Relaxed surfaces of Cs2NbI4F2 (I4/mmm)

Miller indices refer to the conventional cell with roughly a = 8.6 Å, c = 10.9 Å. A slab's termination, or an adsorbate's site, needn't be the most stable one. Unless it was free, the lattice is the bulk crystal's, which may come from another functional.

A (112) slab (8 Cs, 8 F, 16 I and 4 Nb atoms), relaxed in r2SCAN+rVV10 with the first 14 atoms held:
36
Lattice="7.7573 0 0 0 11.7968 0 0 0 31.5887" pbc="T T F"
Cs 1.819 2.949 13.879
I 5.698 3.038 13.879
Nb 5.698 5.898 13.879
Cs 1.819 8.848 13.879
I 5.698 8.759 13.879
F 4.471 5.898 15.315
I 0.115 5.898 15.737
I 0.25 0 15.852
F 3.652 0 16.274
Nb 2.425 0 17.71
I 2.425 2.861 17.71
Cs 6.304 2.949 17.71
Cs 6.304 8.848 17.71
I 2.425 8.936 17.71
I 7.039 0 7.976
F 2.722 0 8.848
Nb 1.223 0 10.003
I 1.217 2.859 10.025
I 1.217 8.938 10.025
Cs 5.115 2.625 10.072
Cs 5.115 9.172 10.072
F 7.68 0 11.38
I 3.614 5.898 11.929
I 3.262 0 12.097
F 6.976 5.898 12.488
F 1.146 0 19.1
I 4.859 5.898 19.49
I 4.507 0 19.661
F 0.439 5.898 20.213
Cs 3.002 3.277 21.517
Cs 3.002 8.52 21.517
I 6.899 3.039 21.565
Nb 6.893 5.898 21.588
I 6.899 8.757 21.565
F 5.392 5.898 22.74
I 1.074 5.898 23.617

A (213) slab (20 Cs, 20 F, 40 I and 10 Nb atoms), relaxed in r2SCAN+rVV10 with the first 52 atoms held:
90
Lattice="7.7573 0 0 -1.2126 36.2102 0 0 0 32.4924" pbc="T T F"
Cs 1.819 17.745 13.126
I 5.698 17.658 13.107
I 1.213 35.764 13.107
Cs 5.091 35.85 13.126
I 0.25 8.68 13.182
I 3.522 26.785 13.182
F 3.652 8.591 13.595
F -0.833 26.696 13.595
F 4.471 14.559 13.905
F -0.014 32.664 13.905
I 0.115 14.47 14.318
I 3.388 32.575 14.318
Cs 6.304 5.405 14.374
I 2.425 5.491 14.393
Cs 1.819 23.51 14.374
I 5.698 23.596 14.393
Nb 2.425 8.287 14.998
Nb 5.698 26.392 14.998
I 2.425 11.083 15.603
Cs 6.304 11.17 15.622
I 5.698 29.188 15.603
Cs 1.819 29.275 15.622
I 4.735 2.105 15.678
I 0.25 20.21 15.678
F 0.379 2.016 16.091
F 3.652 20.121 16.091
F 1.199 7.983 16.402
F 4.471 26.088 16.402
I 4.6 7.894 16.814
I 0.115 25.999 16.814
Cs 6.304 16.934 16.87
I 2.425 17.021 16.889
Cs 1.819 35.04 16.87
I 5.698 35.126 16.889
Nb 6.91 1.712 17.494
Nb 2.425 19.817 17.494
I 6.91 4.508 18.1
Cs 3.032 4.594 18.118
I 2.425 22.613 18.1
Cs 6.304 22.699 18.118
I 4.735 13.635 18.175
I 0.25 31.74 18.175
F 0.379 13.545 18.587
F 3.652 31.65 18.587
F 5.684 1.408 18.898
F 1.199 19.513 18.898
I 1.328 1.319 19.31
I 4.6 19.424 19.31
Cs 3.032 10.359 19.366
I 6.91 10.446 19.385
Cs 6.304 28.464 19.366
I 2.425 28.551 19.385
I 3.74 3.792 7.999
F 7.19 3.641 8.827
I 5.705 0.577 9.365
Cs 1.844 0.733 9.458
Nb 5.701 3.368 9.962
Cs 1.821 5.914 10.594
I 5.684 6.16 10.597
I -0.893 33.409 10.621
I 3.541 15.305 10.66
F 7.006 15.148 11.179
F 2.515 33.264 11.165
F 4.418 3.076 11.323
Cs 1.816 12.117 11.919
I 5.658 12.07 11.866
I 1.187 30.175 11.875
Cs 5.098 30.217 11.898
I -0.003 2.908 11.99
Nb 5.657 14.863 12.462
Nb 1.199 32.969 12.485
Nb 6.924 13.24 20.008
Nb 2.466 31.346 20.03
I 1.581 7.091 20.502
Cs 3.024 15.992 20.595
I 6.936 16.034 20.618
I 2.465 34.139 20.627
Cs 6.307 34.092 20.573
F 4.918 6.926 21.17
F 5.607 12.945 21.327
F 1.116 31.061 21.313
I 4.581 30.904 21.832
I 3.655 3.839 21.893
Cs 7.517 4.085 21.9
I 1.258 12.801 21.871
Nb 3.635 6.631 22.531
Cs -0.269 9.266 23.034
I 3.628 9.421 23.129
F 2.146 6.355 23.664
I 5.595 6.206 24.494

A (103) slab (16 Cs, 16 F, 32 I and 8 Nb atoms), relaxed in r2SCAN+rVV10 with the first 32 atoms held:
72
Lattice="14.1187 0 0 4.9283 15.9386 0 0 0 30.4009" pbc="T T F"
I 9.328 3.599 12.887
Cs 3.464 7.66 12.864
I 10.597 7.703 12.887
I 11.792 11.568 12.887
Cs 5.928 15.63 12.864
I 13.061 15.672 12.887
Nb 10.523 1.112 13.643
Nb 12.987 9.081 13.643
Cs 5.928 2.533 14.421
I 12.913 2.49 14.398
I 14.182 6.594 14.398
Cs 8.392 10.502 14.421
I 15.377 10.459 14.398
I 16.646 14.564 14.398
F 6.935 6.587 15.006
F 9.399 14.556 15.006
F 9.849 1.32 15.394
F 12.313 9.29 15.394
I 2.602 1.313 16.003
I 3.871 5.417 16.003
Cs 10.856 5.374 15.979
I 5.066 9.282 16.003
Cs 13.32 13.344 15.979
I 6.335 13.386 16.003
Nb 6.261 6.795 16.758
Nb 8.725 14.765 16.758
I 6.187 0.204 17.514
Cs 13.32 0.247 17.537
I 7.456 4.309 17.514
I 8.651 8.174 17.514
Cs 15.784 8.216 17.537
I 9.92 12.278 17.514
Cs 7.377 14.597 8.399
F 4.073 3.041 8.826
F 6.216 11.677 8.849
I 0.817 1.99 9.53
I 3.201 10.028 9.637
I 2.016 5.803 9.708
Cs 7.508 2.116 9.909
I 18.231 13.999 9.92
Nb 3.146 3.365 10.445
Nb 5.449 11.425 10.572
I 4.321 0.772 11.212
I 6.686 9.016 11.207
I 5.456 4.773 11.391
Cs 12.842 4.817 11.365
Cs 15.144 12.585 11.38
I 7.849 12.769 11.513
F 11.154 0.942 11.867
F 13.729 8.867 11.917
F 2.439 3.362 12.196
F 4.7 11.704 12.28
F 14.548 4.173 18.121
F 16.808 12.516 18.204
F 5.519 7.009 18.484
F 8.094 14.935 18.534
I 11.399 3.107 18.888
Cs 4.104 3.292 19.021
Cs 6.407 11.058 19.036
I 13.793 11.104 19.013
I 12.562 6.861 19.193
I 14.927 15.105 19.191
Nb 13.799 4.451 19.829
Nb 16.104 12.512 19.956
I 1.017 1.878 20.48
Cs 11.738 13.762 20.491
I 3.115 10.074 20.691
I 1.929 5.849 20.763
I 4.316 13.886 20.868
F 13.031 4.2 21.552
F 15.181 12.837 21.577
Cs 11.871 1.277 22.002
